Relaxed structures from a DFT study of an adlayer of Me-amd on Si-terminated MnP-type RhSi(011) (axes b < a < c)

They can include metastable forms and reference structures, such as a clean host or a free molecule. Learned potentials proposed many of the starting structures, and made any amorphous part.

A slab (C24H54N12Rh48Si48), relaxed in rev-vdW-DF2 with the first 48 atoms held:
186
Lattice="13.2151 0 0 -5.5688 11.9845 0 0 0 27.5" pbc="T T F"
Si 12.645 1.027 6
Si 5.431 1.414 6
Si 7.949 4.023 6
Si 0.735 4.41 6
Si 3.253 7.019 6
Si 9.255 7.406 6
Si -1.443 10.016 6
Si 4.559 10.403 6
Rh 10.353 0.718 6.726
Rh 1.421 2.201 6.726
Rh 5.657 3.714 6.726
Rh 9.94 5.197 6.726
Rh 0.961 6.71 6.726
Rh 5.244 8.194 6.726
Rh -3.735 9.707 6.726
Rh 0.548 11.19 6.726
Rh 3.475 0.243 6.992
Rh 7.711 1.756 6.992
Rh -1.221 3.239 6.992
Rh 3.015 4.752 6.992
Rh 7.298 6.235 6.992
Rh -1.681 7.748 6.992
Rh 2.602 9.231 6.992
Rh 6.838 10.744 6.992
Si 3.701 2.543 7.718
Si 9.702 2.93 7.718
Si -0.995 5.539 7.718
Si 5.006 5.926 7.718
Si 7.524 8.535 7.718
Si 0.31 8.922 7.718
Si 2.828 11.531 7.718
Si -4.386 11.918 7.718
Si 0.161 2.173 8.795
Si 6.162 2.559 8.795
Si 8.68 5.169 8.795
Si 1.466 5.556 8.795
Si 3.984 8.165 8.795
Si -3.23 8.552 8.795
Si -0.712 11.161 8.795
Si 5.289 11.548 8.795
Rh 6.848 0.35 9.521
Rh 11.084 1.863 9.521
Rh 2.152 3.346 9.521
Rh 6.388 4.859 9.521
Rh -2.544 6.343 9.521
Rh 1.692 7.856 9.521
Rh 5.975 9.339 9.521
Rh -3.004 10.852 9.521
Rh 4.241 1.41 9.682
Rh 8.434 2.916 9.709
Rh -0.454 4.396 9.709
Rh 3.72 5.904 9.721
Rh 8.063 7.407 9.688
Rh -0.95 8.919 9.7
Rh 7.539 11.888 9.729
Rh 3.363 10.38 9.803
Si 1.93 1.096 10.371
Si 10.476 4.069 10.414
Si 5.748 7.1 10.38
Si 4.395 3.712 10.515
Si -0.238 6.661 10.524
Si 1.094 10.05 10.458
Si 9.154 0.682 10.577
Si 8.2 9.707 10.554
Si 5.657 0.546 11.643
Si 11.584 0.752 11.727
Si 0.936 3.49 11.749
Si 6.933 3.802 11.683
Si 9.452 6.492 11.672
Si 2.212 6.745 11.686
Si -2.47 9.817 11.691
Si 4.764 9.499 11.772
Rh 7.143 6.154 12.041
Rh 3.326 0.19 12.063
Rh -1.717 7.614 12.119
Rh 7.739 1.646 12.211
Rh -1.404 3.171 12.169
Rh 0.646 1.144 12.295
Rh 9.209 4.198 12.341
Rh 2.998 4.539 12.318
Rh 4.498 7.134 12.329
Rh -0.188 10.233 12.333
Rh 6.824 10.525 12.402
Rh 4.989 2.667 12.526
Rh 2.407 9.104 12.451
Rh 8.829 8.656 12.553
Rh 0.269 5.67 12.697
Rh 4.095 11.666 12.764
Si 0.337 8.05 13.137
Si 2.659 2.146 13.22
Si 5.285 5.052 13.199
Si -2.037 5.351 13.176
Si -4.107 11.093 13.24
Si 1.749 11.433 13.195
Si 9.911 2.099 13.291
Si 6.555 8.072 13.273
H 12.196 1.448 14.609
N 2.516 8.761 14.65
H 4.567 9.067 14.738
H 5.166 0.22 14.794
H 2.308 5.597 14.943
H 9.084 5.911 14.928
H 4.034 7.37 14.853
N 0.272 8.547 14.883
N 2.398 1.736 15.042
N 5.74 5.208 14.999
N 0.229 5.493 14.962
N -2.078 5.58 14.979
H -1.781 8.309 15.017
N -3.672 11.388 15.049
N 3.897 11.438 15.017
N 1.615 11.723 14.99
H 7.774 2.194 15.059
N 9.857 2.456 15.075
H 4.993 3.274 15.113
H 8.281 3.878 15.116
N 6.539 7.461 15.107
H 5.965 11.217 15.112
H -0.433 3.015 15.168
C 3.808 8.406 15.168
H -3.851 9.331 15.235
H -1.237 9.982 15.201
H 2.779 3.745 15.253
C 1.468 8.789 15.447
C -0.977 2.108 15.485
C 8.52 2.872 15.499
C -0.994 8.938 15.461
H 7.02 9.435 15.468
C 5.94 0.216 15.579
C -0.894 5.635 15.641
C 2.158 0.57 15.668
C 1.483 5.742 15.656
C 9.895 5.901 15.672
C 6.282 6.258 15.652
C 2.792 11.713 15.677
C 5.452 4.011 15.79
C 5.116 11.331 15.801
C 2.476 2.913 15.892
C -3.76 10.204 15.899
H 6.034 1.246 15.964
C 10.871 2.479 15.996
H 1.541 6.768 16.025
C 6.943 8.505 16.04
H 9.942 6.906 16.131
H 6.359 3.555 16.208
H -0.394 1.598 16.265
H 1.49 3.143 16.321
H 3.877 8.45 16.27
H 10.856 0.226 16.44
H 0.016 11.558 16.405
H 1.638 5.089 16.529
H 9.662 5.162 16.455
H 7.921 8.293 16.493
H -2.87 10.078 16.529
H 5.084 10.454 16.471
H 8.469 2.874 16.597
H 4.758 4.233 16.615
H -1.003 8.825 16.556
H -4.64 10.248 16.553
H 3.204 2.809 16.709
H 6.205 8.648 16.846
C 1.518 9.02 16.94
C -0.944 5.867 17.131
C 6.596 6.04 17.117
C 8.39 0.038 17.154
C 2.197 0.598 17.183
N 10.627 2.802 17.24
H 0.93 9.911 17.195
H 9.007 0.931 17.345
H 7.048 5.054 17.274
H 2.535 9.177 17.307
H -1.174 6.921 17.355
H 3.232 0.749 17.538
H 7.284 6.784 17.521
H 1.078 8.173 17.489
H 7.389 0.214 17.564
H 1.6 1.432 17.573
H -1.737 5.256 17.579
H 0.006 5.62 17.616
H -3.751 11.668 17.64
H 5.671 6.075 17.72
H 3.283 11.197 17.716
H -0.566 3.148 17.922
C 11.693 2.666 18.211
H 11.928 1.602 18.431
H 11.374 3.122 19.161

A slab (C24H54N12Rh48Si48), relaxed in rev-vdW-DF2 with the first 48 atoms held:
186
Lattice="13.2151 0 0 -5.5688 11.9845 0 0 0 27.5" pbc="T T F"
Si 12.645 1.027 6
Si 5.431 1.414 6
Si 7.949 4.023 6
Si 0.735 4.41 6
Si 3.253 7.019 6
Si 9.255 7.406 6
Si -1.443 10.016 6
Si 4.559 10.403 6
Rh 10.353 0.718 6.726
Rh 1.421 2.201 6.726
Rh 5.657 3.714 6.726
Rh 9.94 5.197 6.726
Rh 0.961 6.71 6.726
Rh 5.244 8.194 6.726
Rh -3.735 9.707 6.726
Rh 0.548 11.19 6.726
Rh 3.475 0.243 6.992
Rh 7.711 1.756 6.992
Rh -1.221 3.239 6.992
Rh 3.015 4.752 6.992
Rh 7.298 6.235 6.992
Rh -1.681 7.748 6.992
Rh 2.602 9.231 6.992
Rh 6.838 10.744 6.992
Si 3.701 2.543 7.718
Si 9.702 2.93 7.718
Si -0.995 5.539 7.718
Si 5.006 5.926 7.718
Si 7.524 8.535 7.718
Si 0.31 8.922 7.718
Si 2.828 11.531 7.718
Si -4.386 11.918 7.718
Si 0.161 2.173 8.795
Si 6.162 2.559 8.795
Si 8.68 5.169 8.795
Si 1.466 5.556 8.795
Si 3.984 8.165 8.795
Si -3.23 8.552 8.795
Si -0.712 11.161 8.795
Si 5.289 11.548 8.795
Rh 6.848 0.35 9.521
Rh 11.084 1.863 9.521
Rh 2.152 3.346 9.521
Rh 6.388 4.859 9.521
Rh -2.544 6.343 9.521
Rh 1.692 7.856 9.521
Rh 5.975 9.339 9.521
Rh -3.004 10.852 9.521
Rh 4.231 1.409 9.684
Rh 8.441 2.933 9.691
Rh 3.718 5.899 9.728
Rh 8.054 7.401 9.684
Rh -0.951 8.926 9.691
Rh 7.541 11.891 9.728
Rh -0.453 4.396 9.857
Rh 3.37 10.388 9.857
Si 1.918 1.102 10.383
Si 5.741 7.095 10.383
Si 9.136 0.715 10.484
Si 4.387 3.708 10.532
Si 10.474 4.057 10.463
Si -0.256 6.707 10.484
Si 8.21 9.7 10.532
Si 1.082 10.049 10.463
Si 5.601 0.512 11.635
Si 9.425 6.505 11.634
Si 11.604 0.728 11.69
Si 6.909 3.809 11.676
Si 2.212 6.72 11.69
Si -2.483 9.801 11.677
Si 0.932 3.431 11.758
Si 4.756 9.423 11.758
Rh 3.311 0.159 12.047
Rh 7.135 6.151 12.047
Rh 7.658 1.62 12.096
Rh -1.733 7.612 12.096
Rh 0.662 1.106 12.343
Rh 9.194 4.217 12.349
Rh 4.485 7.098 12.343
Rh -0.199 10.209 12.349
Rh 2.982 4.508 12.351
Rh 6.805 10.501 12.351
Rh 4.988 2.655 12.545
Rh 11.784 3.062 12.482
Rh 8.811 8.647 12.545
Rh 2.393 9.054 12.482
Rh 0.211 5.596 12.599
Rh 4.035 11.589 12.598
Si 9.72 2.017 13.096
Si 0.329 8.008 13.096
Si 5.297 5.047 13.24
Si -2.094 5.423 13.162
Si -4.096 11.039 13.239
Si 1.73 11.415 13.161
Si 2.712 2.08 13.261
Si 6.535 8.073 13.261
N 11.901 2.764 14.659
H 0.732 3.091 14.681
N 2.511 8.758 14.658
H 4.557 9.088 14.678
H 7.599 2.447 14.766
H 2.265 5.125 14.76
N 0.221 5.486 14.824
H -1.791 8.431 14.77
H 6.093 11.135 14.759
N 4.047 11.481 14.823
H 5.282 0.094 14.948
N 9.658 2.443 14.871
H 9.104 6.086 14.948
N 0.268 8.433 14.871
N 5.814 5.271 15.043
N -2.068 5.713 14.969
N -3.579 11.264 15.042
N 1.756 11.703 14.968
N 2.691 1.561 15.105
N 6.516 7.553 15.105
H 5.442 3.239 15.204
H -3.947 9.231 15.203
H 0.213 1.498 15.293
C -0.026 2.577 15.275
H 4.04 7.495 15.293
C 3.8 8.573 15.274
C 10.845 2.709 15.443
C 8.385 2.845 15.429
H 3.266 3.517 15.384
H 8.282 3.942 15.427
C 1.456 8.7 15.442
C -1.005 8.837 15.428
H 7.088 9.509 15.382
H -1.112 9.933 15.415
C 1.518 5.505 15.474
C 5.341 11.501 15.476
C -0.847 5.706 15.564
C 2.978 11.697 15.562
C 6.11 0.087 15.676
C 2.408 0.386 15.69
C 9.932 6.082 15.676
C 6.234 6.378 15.69
H 1.828 6.526 15.742
H 11.211 0.535 15.761
C 5.642 4.088 15.875
C -3.749 10.08 15.874
C 3.044 2.646 16.005
C 6.87 8.639 16.004
H 6.176 1.099 16.115
H -3.218 7.097 16.11
H 0.018 2.967 16.308
H 3.845 8.966 16.305
H 1.54 4.896 16.394
H 5.366 10.878 16.387
H 8.216 2.464 16.45
H 6.53 3.861 16.477
H 9.678 5.377 16.488
H -1.171 8.465 16.453
H -2.86 9.855 16.476
H 0.286 11.361 16.485
H 3.929 2.402 16.609
H 4.8 4.213 16.568
H 7.756 8.395 16.606
H -4.592 10.203 16.567
H 2.217 2.912 16.684
H 6.044 8.902 16.685
C 10.929 2.858 16.947
C 1.542 8.841 16.947
C -0.718 5.952 17.05
C 3.106 11.94 17.049
C 2.566 0.258 17.194
H 9.32 0.821 17.24
H -1.668 3.712 17.237
C 6.396 6.249 17.194
H -0.072 6.818 17.239
H 2.148 9.701 17.242
H 11.376 1.961 17.407
H 9.933 2.998 17.381
H 7.272 5.622 17.436
H 2.002 7.947 17.4
H 0.545 8.964 17.385
H -2.125 11.619 17.439
H 7.707 0.124 17.534
H -0.228 5.1 17.547
H -1.686 6.125 17.534
H 3.599 11.086 17.542
H 5.52 5.755 17.637
H -3.878 11.745 17.634
H 2.688 1.214 17.7
H 6.524 7.204 17.7

A slab (C28H63N14Rh48Si48), relaxed in rev-vdW-DF2 with the first 48 atoms held:
201
Lattice="13.2151 0 0 -5.5688 11.9845 0 0 0 27.5" pbc="T T F"
Si 12.645 1.027 6
Si 5.431 1.414 6
Si 7.949 4.023 6
Si 0.735 4.41 6
Si 3.253 7.019 6
Si 9.255 7.406 6
Si -1.443 10.016 6
Si 4.559 10.403 6
Rh 10.353 0.718 6.726
Rh 1.421 2.201 6.726
Rh 5.657 3.714 6.726
Rh 9.94 5.197 6.726
Rh 0.961 6.71 6.726
Rh 5.244 8.194 6.726
Rh -3.735 9.707 6.726
Rh 0.548 11.19 6.726
Rh 3.475 0.243 6.992
Rh 7.711 1.756 6.992
Rh -1.221 3.239 6.992
Rh 3.015 4.752 6.992
Rh 7.298 6.235 6.992
Rh -1.681 7.748 6.992
Rh 2.602 9.231 6.992
Rh 6.838 10.744 6.992
Si 3.701 2.543 7.718
Si 9.702 2.93 7.718
Si -0.995 5.539 7.718
Si 5.006 5.926 7.718
Si 7.524 8.535 7.718
Si 0.31 8.922 7.718
Si 2.828 11.531 7.718
Si -4.386 11.918 7.718
Si 0.161 2.173 8.795
Si 6.162 2.559 8.795
Si 8.68 5.169 8.795
Si 1.466 5.556 8.795
Si 3.984 8.165 8.795
Si -3.23 8.552 8.795
Si -0.712 11.161 8.795
Si 5.289 11.548 8.795
Rh 6.848 0.35 9.521
Rh 11.084 1.863 9.521
Rh 2.152 3.346 9.521
Rh 6.388 4.859 9.521
Rh -2.544 6.343 9.521
Rh 1.692 7.856 9.521
Rh 5.975 9.339 9.521
Rh -3.004 10.852 9.521
Rh 4.243 1.424 9.745
Rh 8.417 2.888 9.705
Rh -0.438 4.392 9.689
Rh 8.059 7.394 9.699
Rh -0.947 8.923 9.715
Rh 3.353 10.384 9.714
Rh 7.57 11.941 9.731
Rh 3.757 5.953 9.809
Si 10.495 4.059 10.334
Si -0.255 6.709 10.441
Si 8.231 9.731 10.433
Si 1.921 1.092 10.549
Si 5.734 7.122 10.47
Si 1.066 10.07 10.491
Si 9.182 0.651 10.611
Si 4.377 3.711 10.58
Si 6.856 3.754 11.623
Si 9.447 6.435 11.634
Si 5.673 0.428 11.727
Si 11.662 0.806 11.735
Si 1.003 3.374 11.714
Si 2.26 6.784 11.75
Si 4.757 9.538 11.704
Si -2.366 9.809 11.674
Rh -1.401 3.165 12.11
Rh 7.123 6.172 12.092
Rh 3.354 0.172 12.228
Rh 9.128 4.137 12.182
Rh -1.719 7.527 12.152
Rh 2.443 9.155 12.199
Rh 6.883 10.579 12.215
Rh 7.75 1.566 12.251
Rh 3.031 4.58 12.391
Rh 0.268 5.567 12.4
Rh 8.864 8.618 12.376
Rh -0.147 10.087 12.501
Rh 5.004 2.601 12.63
Rh 4.533 7.198 12.585
Rh 0.739 1.13 12.664
Rh 4.18 11.694 12.824
Si -2.096 5.224 13.107
Si 6.618 8.329 13.121
Si -4.079 10.902 13.174
Si 9.922 2.23 13.31
Si 5.293 5.029 13.346
Si 0.324 7.793 13.335
Si 1.846 11.262 13.299
Si 2.756 2.298 13.367
H 0.104 5.063 14.448
H 7.798 6.186 14.36
H 7.149 3.023 14.498
H 8.092 4.459 14.492
N 5.273 2.219 14.737
N 4.341 7.696 14.723
N 0.28 0.784 14.815
H -0.621 2.653 14.806
H 2.503 6.798 14.806
H -2.535 7.262 14.783
H 2.472 8.568 14.764
H 6.275 10.962 14.775
H 11.513 1.284 14.885
H 7.173 1.356 14.922
N 10.675 5.184 14.902
N 6.55 8.181 14.925
N 4.206 11.001 14.926
N 6.114 5.091 15.015
C 7.555 5.297 14.962
H -2.447 9.523 14.973
N -3.928 10.961 14.98
C 6.654 2.291 15.131
N 9.932 2.918 15.137
N 0.188 7.573 15.146
H 8.6 8.363 15.06
H -0.205 9.602 15.119
N 3.023 2.239 15.189
C 2.991 7.697 15.195
N 1.918 11.17 15.153
C -0.749 1.663 15.269
H 1.652 4.9 15.288
H 3.628 4.781 15.445
C 0.597 5.161 15.435
C 5.354 7.944 15.509
H -0.055 11.757 15.452
H 9.024 1.124 15.59
C 4.312 2.124 15.616
C 10.31 4.114 15.635
C -2.618 6.496 15.569
C 5.508 10.957 15.56
C -4.714 11.879 15.589
H 1.079 2.688 15.725
C 7.731 8.36 15.733
C -2.904 10.222 15.686
C 3.147 10.967 15.7
C -0.044 8.803 15.857
H 7.918 5.411 15.991
C 0.432 6.523 16.005
C 9.452 1.963 16.135
H 0.139 4.421 16.103
H 9.63 6.602 16.07
H -2.106 10.89 16.053
C 0.836 11.542 16.056
C 2.029 2.517 16.209
H 6.793 2.599 16.177
H 5.654 10.067 16.167
H 5.654 11.819 16.226
C 5.606 4.919 16.279
H -1.82 6.66 16.302
H 2.87 7.729 16.29
H 7.717 9.321 16.268
H 12.386 1.764 16.368
C 4.122 4.993 16.405
H 7.85 7.55 16.468
H -0.915 8.717 16.53
H 0.82 9.023 16.497
H -3.293 9.64 16.54
H 6.67 0.458 16.62
H 3.817 5.993 16.729
H 10.26 1.577 16.778
H 8.682 2.403 16.784
H 2.262 3.426 16.777
H 0.588 10.773 16.795
H 1.927 1.701 16.931
C 5.314 7.95 17.021
C 4.529 1.823 17.084
C 10.268 4.289 17.137
C -4.89 11.771 17.088
H 3.77 4.31 17.18
C 3.216 10.792 17.199
H 4.29 0.762 17.268
N 6.398 4.78 17.312
N 0.459 6.766 17.286
H 7.752 10.866 17.345
H 5.558 2.006 17.401
H 5.835 7.051 17.381
H 4.3 7.965 17.428
H 5.86 8.803 17.445
H 0.156 0.644 17.521
H 9.229 4.44 17.484
H -2.349 5.147 17.456
H 2.519 10.008 17.531
H 4.221 10.531 17.539
H 10.658 3.397 17.644
H -3.914 11.676 17.586
H 3.871 2.407 17.735
H 2.919 11.723 17.709
H 0.064 4.798 18.078
H 1.76 5.322 18.163
C 0.715 5.687 18.216
C 5.818 4.758 18.642
H 5.121 5.597 18.846
H 5.258 3.829 18.863
H 0.552 6.053 19.24
H 6.629 4.824 19.383

A slab (C28H63N14Rh48Si48), relaxed in rev-vdW-DF2 with the first 48 atoms held:
201
Lattice="13.2151 0 0 -5.5688 11.9845 0 0 0 27.5" pbc="T T F"
Si 12.645 1.027 6
Si 5.431 1.414 6
Si 7.949 4.023 6
Si 0.735 4.41 6
Si 3.253 7.019 6
Si 9.255 7.406 6
Si -1.443 10.016 6
Si 4.559 10.403 6
Rh 10.353 0.718 6.726
Rh 1.421 2.201 6.726
Rh 5.657 3.714 6.726
Rh 9.94 5.197 6.726
Rh 0.961 6.71 6.726
Rh 5.244 8.194 6.726
Rh -3.735 9.707 6.726
Rh 0.548 11.19 6.726
Rh 3.475 0.243 6.992
Rh 7.711 1.756 6.992
Rh -1.221 3.239 6.992
Rh 3.015 4.752 6.992
Rh 7.298 6.235 6.992
Rh -1.681 7.748 6.992
Rh 2.602 9.231 6.992
Rh 6.838 10.744 6.992
Si 3.701 2.543 7.718
Si 9.702 2.93 7.718
Si -0.995 5.539 7.718
Si 5.006 5.926 7.718
Si 7.524 8.535 7.718
Si 0.31 8.922 7.718
Si 2.828 11.531 7.718
Si -4.386 11.918 7.718
Si 0.161 2.173 8.795
Si 6.162 2.559 8.795
Si 8.68 5.169 8.795
Si 1.466 5.556 8.795
Si 3.984 8.165 8.795
Si -3.23 8.552 8.795
Si -0.712 11.161 8.795
Si 5.289 11.548 8.795
Rh 6.848 0.35 9.521
Rh 11.084 1.863 9.521
Rh 2.152 3.346 9.521
Rh 6.388 4.859 9.521
Rh -2.544 6.343 9.521
Rh 1.692 7.856 9.521
Rh 5.975 9.339 9.521
Rh -3.004 10.852 9.521
Rh 4.246 1.408 9.714
Rh 8.446 2.938 9.718
Rh -0.461 4.373 9.701
Rh 8.073 7.403 9.72
Rh -0.954 8.944 9.697
Rh 3.352 10.375 9.735
Rh 7.563 11.908 9.724
Rh 3.729 5.905 9.793
Si 9.121 0.715 10.447
Si 1.952 1.072 10.439
Si -0.272 6.727 10.364
Si 5.795 7.071 10.433
Si 4.406 3.709 10.543
Si 10.448 4.088 10.503
Si 1.089 10.043 10.527
Si 8.264 9.68 10.574
Si 5.665 0.402 11.675
Si 11.646 0.808 11.691
Si 1.008 3.364 11.671
Si 7.006 3.816 11.688
Si 9.457 6.474 11.731
Si 2.277 6.813 11.72
Si 4.763 9.445 11.711
Si -2.478 9.781 11.686
Rh -1.695 7.559 12.07
Rh 3.319 0.158 12.157
Rh 7.728 1.599 12.162
Rh -1.379 3.175 12.198
Rh 7.149 6.166 12.184
Rh 0.321 5.565 12.268
Rh 6.851 10.584 12.268
Rh 0.711 1.099 12.396
Rh 4.541 7.157 12.369
Rh 2.411 9.13 12.352
Rh 4.103 11.61 12.419
Rh 4.999 2.598 12.479
Rh 9.275 4.207 12.532
Rh 3.032 4.622 12.495
Rh -0.185 10.121 12.456
Rh 8.807 8.629 12.688
Si 9.906 1.962 13.232
Si 5.317 4.971 13.185
Si -1.838 5.411 13.247
Si 0.356 7.838 13.206
Si 6.498 8.326 13.187
Si 2.727 2.209 13.351
Si -4.083 10.957 13.394
Si 1.881 11.27 13.355
H 7.157 1.841 14.243
H 0.796 4.949 14.422
H 0.257 1.109 14.534
H 5.526 1.189 14.546
H 0.092 2.892 14.486
N 2.861 4.976 14.613
H -1.522 10.036 14.643
H -1.538 11.816 14.579
H 11.575 0.332 14.714
H 9.159 4.111 14.79
H -2.483 7.941 14.764
C 6.554 1.22 14.945
N 8.694 8.143 14.857
H 4.4 8.752 14.948
N 10.015 1.684 15.003
C 0.574 2.061 15.021
N 2.03 2.174 15.04
N 5.127 5.147 14.975
N -1.356 5.618 15.047
N -0.041 7.615 15.012
N 6.428 8.375 14.986
N 1.595 11.891 15.045
C -1.932 10.946 15.127
N -3.398 10.953 15.093
C 1.55 5.063 15.208
H 1.275 9.187 15.186
H 4.483 11.554 15.192
H 7.626 3.421 15.341
H 11.349 3.608 15.287
H 7.125 5.594 15.277
C 10.696 0.448 15.356
H 4.51 2.613 15.433
C 3.859 5.174 15.443
H 7.277 10.956 15.383
C -3.268 7.879 15.522
C 8.66 3.604 15.644
C -0.745 6.662 15.649
C 7.621 8.188 15.607
H 1.431 6.05 15.662
C 5.205 8.674 15.696
H 6.537 1.688 15.935
C -1.64 4.471 15.922
C 6.225 5.414 15.878
C 0.647 8.588 15.851
H 3.145 10.004 15.866
C 9.329 2.318 16.016
H 1.373 4.3 15.981
H 9.942 6.865 15.956
H 0.209 2.038 16.058
H 5.276 9.627 16.242
H -1.595 10.989 16.171
C 2.592 2.269 16.306
H -3.052 8.604 16.326
C -4.005 10.936 16.337
C 1.578 11.386 16.348
H 10.98 0.488 16.416
C 4.078 2.271 16.381
H 4.912 7.888 16.412
H -0.042 9.263 16.381
C 7.729 11.125 16.369
H -0.767 4.214 16.54
H 8.642 4.3 16.492
H 6.03 6.302 16.483
H 4.466 1.263 16.608
H 6.401 4.569 16.564
H 10.718 4.651 16.586
H 1.304 8.087 16.582
H 13.081 0.165 16.699
C 2.714 10.493 16.743
C 3.593 5.474 16.899
H 3.232 6.512 17.005
C 7.711 7.973 17.096
H 7.254 10.462 17.103
N 9.29 1.799 17.204
H 4.436 2.925 17.19
C -0.813 6.756 17.156
H 3.482 11.141 17.199
N 0.691 11.825 17.177
H 2.81 4.817 17.295
H 8.026 6.937 17.305
N 1.826 2.344 17.353
N -3.296 10.802 17.42
H 4.485 5.358 17.521
H -0.951 7.798 17.47
H 8.48 8.623 17.531
H 2.419 9.739 17.485
H -1.639 6.169 17.565
H 0.119 6.389 17.62
H 6.76 8.156 17.609
H 7.478 2.57 18.033
C 8.563 2.491 18.248
H 8.937 3.518 18.444
C 0.763 11.425 18.567
C 2.454 2.33 18.661
H 0.567 10.343 18.705
C -3.964 10.948 18.699
H 3.137 1.471 18.799
H -4.562 11.876 18.77
H 3.043 3.246 18.87
H -4.651 10.11 18.94
H 1.743 11.644 19.032
H -0.01 11.964 19.135
H 8.665 1.929 19.188
H 1.673 2.267 19.432
H -3.206 10.974 19.496

A slab (C28H63N14Rh48Si48), relaxed in rev-vdW-DF2 with the first 48 atoms held:
201
Lattice="13.2151 0 0 -5.5688 11.9845 0 0 0 27.5" pbc="T T F"
Si 12.645 1.027 6
Si 5.431 1.414 6
Si 7.949 4.023 6
Si 0.735 4.41 6
Si 3.253 7.019 6
Si 9.255 7.406 6
Si -1.443 10.016 6
Si 4.559 10.403 6
Rh 10.353 0.718 6.726
Rh 1.421 2.201 6.726
Rh 5.657 3.714 6.726
Rh 9.94 5.197 6.726
Rh 0.961 6.71 6.726
Rh 5.244 8.194 6.726
Rh -3.735 9.707 6.726
Rh 0.548 11.19 6.726
Rh 3.475 0.243 6.992
Rh 7.711 1.756 6.992
Rh -1.221 3.239 6.992
Rh 3.015 4.752 6.992
Rh 7.298 6.235 6.992
Rh -1.681 7.748 6.992
Rh 2.602 9.231 6.992
Rh 6.838 10.744 6.992
Si 3.701 2.543 7.718
Si 9.702 2.93 7.718
Si -0.995 5.539 7.718
Si 5.006 5.926 7.718
Si 7.524 8.535 7.718
Si 0.31 8.922 7.718
Si 2.828 11.531 7.718
Si -4.386 11.918 7.718
Si 0.161 2.173 8.795
Si 6.162 2.559 8.795
Si 8.68 5.169 8.795
Si 1.466 5.556 8.795
Si 3.984 8.165 8.795
Si -3.23 8.552 8.795
Si -0.712 11.161 8.795
Si 5.289 11.548 8.795
Rh 6.848 0.35 9.521
Rh 11.084 1.863 9.521
Rh 2.152 3.346 9.521
Rh 6.388 4.859 9.521
Rh -2.544 6.343 9.521
Rh 1.692 7.856 9.521
Rh 5.975 9.339 9.521
Rh -3.004 10.852 9.521
Rh 4.246 1.408 9.714
Rh 8.446 2.938 9.718
Rh -0.461 4.374 9.701
Rh 8.073 7.403 9.72
Rh -0.954 8.944 9.697
Rh 3.352 10.375 9.735
Rh 7.563 11.908 9.724
Rh 3.729 5.905 9.793
Si 9.121 0.715 10.447
Si 1.952 1.072 10.439
Si -0.272 6.727 10.365
Si 5.795 7.071 10.433
Si 4.406 3.709 10.542
Si 10.448 4.088 10.502
Si 1.089 10.043 10.527
Si 8.263 9.681 10.573
Si 5.664 0.402 11.675
Si 11.646 0.808 11.692
Si 1.007 3.365 11.671
Si 7.005 3.817 11.688
Si 9.456 6.474 11.731
Si 2.276 6.814 11.72
Si 4.762 9.446 11.711
Si -2.479 9.781 11.687
Rh -1.696 7.559 12.07
Rh 3.319 0.158 12.157
Rh 7.726 1.599 12.161
Rh -1.381 3.175 12.197
Rh 7.149 6.167 12.184
Rh 0.32 5.566 12.269
Rh 6.85 10.585 12.267
Rh 0.711 1.1 12.395
Rh 4.541 7.158 12.369
Rh 2.41 9.129 12.353
Rh 4.102 11.61 12.419
Rh 4.998 2.598 12.479
Rh 9.274 4.206 12.53
Rh 3.031 4.622 12.494
Rh -0.186 10.12 12.456
Rh 8.806 8.63 12.688
Si 9.904 1.962 13.232
Si 5.317 4.972 13.184
Si -1.841 5.41 13.245
Si 0.353 7.837 13.21
Si 6.498 8.327 13.186
Si 2.727 2.211 13.35
Si -4.085 10.959 13.394
Si 1.88 11.269 13.355
H 7.153 1.838 14.243
H 0.794 4.945 14.42
H 0.258 1.11 14.534
H 5.523 1.186 14.548
H 0.092 2.892 14.485
N 2.86 4.978 14.611
H -1.523 10.039 14.644
H -1.541 11.819 14.57
H 11.571 0.336 14.714
H 9.147 4.111 14.787
H -2.485 7.939 14.764
C 6.552 1.217 14.946
N 8.692 8.146 14.857
H 4.402 8.77 14.943
N 10.01 1.687 15.004
C 0.575 2.062 15.021
N 2.031 2.176 15.039
N 5.126 5.151 14.974
N -1.361 5.612 15.045
N -0.053 7.613 15.015
N 6.428 8.383 14.985
N 1.593 11.888 15.045
N -3.399 10.956 15.092
C -1.933 10.951 15.124
C 1.548 5.066 15.205
H 1.238 9.204 15.192
H 4.483 11.559 15.21
H 7.613 3.425 15.342
H 11.343 3.602 15.278
H 7.123 5.605 15.276
C 10.696 0.455 15.362
H 4.51 2.616 15.431
C 3.857 5.18 15.441
H 7.277 10.966 15.388
C -3.27 7.879 15.522
C 8.648 3.604 15.642
C 7.619 8.195 15.606
H 1.428 6.056 15.652
C -0.753 6.655 15.651
C 5.204 8.687 15.693
H 6.536 1.685 15.936
C -1.646 4.463 15.916
C 6.222 5.426 15.877
C 0.623 8.592 15.857
H 3.133 9.991 15.86
C 9.316 2.318 16.014
H 1.372 4.308 15.983
H 9.937 6.865 15.956
H 0.209 2.04 16.057
H 5.279 9.639 16.24
H -1.593 11.001 16.166
C 2.593 2.276 16.305
H -3.052 8.604 16.326
C -4.003 10.939 16.338
C 1.576 11.382 16.348
H 10.989 0.503 16.419
C 4.078 2.279 16.381
H 4.906 7.902 16.407
H -0.075 9.253 16.393
C 7.732 11.132 16.374
H -0.774 4.202 16.533
H 8.635 4.301 16.49
H 6.025 6.317 16.476
H 4.467 1.273 16.614
H 6.399 4.585 16.568
H 10.712 4.64 16.58
H 1.289 8.098 16.583
H 13.087 0.172 16.706
C 2.709 10.484 16.738
C 3.589 5.486 16.895
H 3.228 6.524 16.997
C 7.709 7.981 17.096
H 7.256 10.469 17.108
N 9.273 1.797 17.2
H 4.435 2.938 17.186
C -0.819 6.743 17.158
H 3.483 11.127 17.19
N 0.692 11.823 17.179
H 2.806 4.83 17.293
H 8.021 6.945 17.307
N 1.826 2.353 17.352
N -3.292 10.804 17.419
H 4.481 5.372 17.519
H -0.966 7.782 17.477
H 8.478 8.63 17.531
H 2.414 9.733 17.483
H -1.637 6.146 17.566
H 0.119 6.384 17.618
H 6.757 8.167 17.607
H 7.455 2.559 18.023
C 8.54 2.485 18.243
H 8.908 3.513 18.439
C 0.765 11.422 18.568
C 2.454 2.343 18.66
H 0.551 10.342 18.706
C -3.954 10.951 18.7
H 3.137 1.485 18.8
H -4.549 11.88 18.774
H 3.041 3.26 18.867
H -4.642 10.114 18.943
H 1.751 11.623 19.028
H 0.004 11.973 19.14
H 8.641 1.924 19.183
H 1.673 2.281 19.431
H -3.193 10.975 19.494
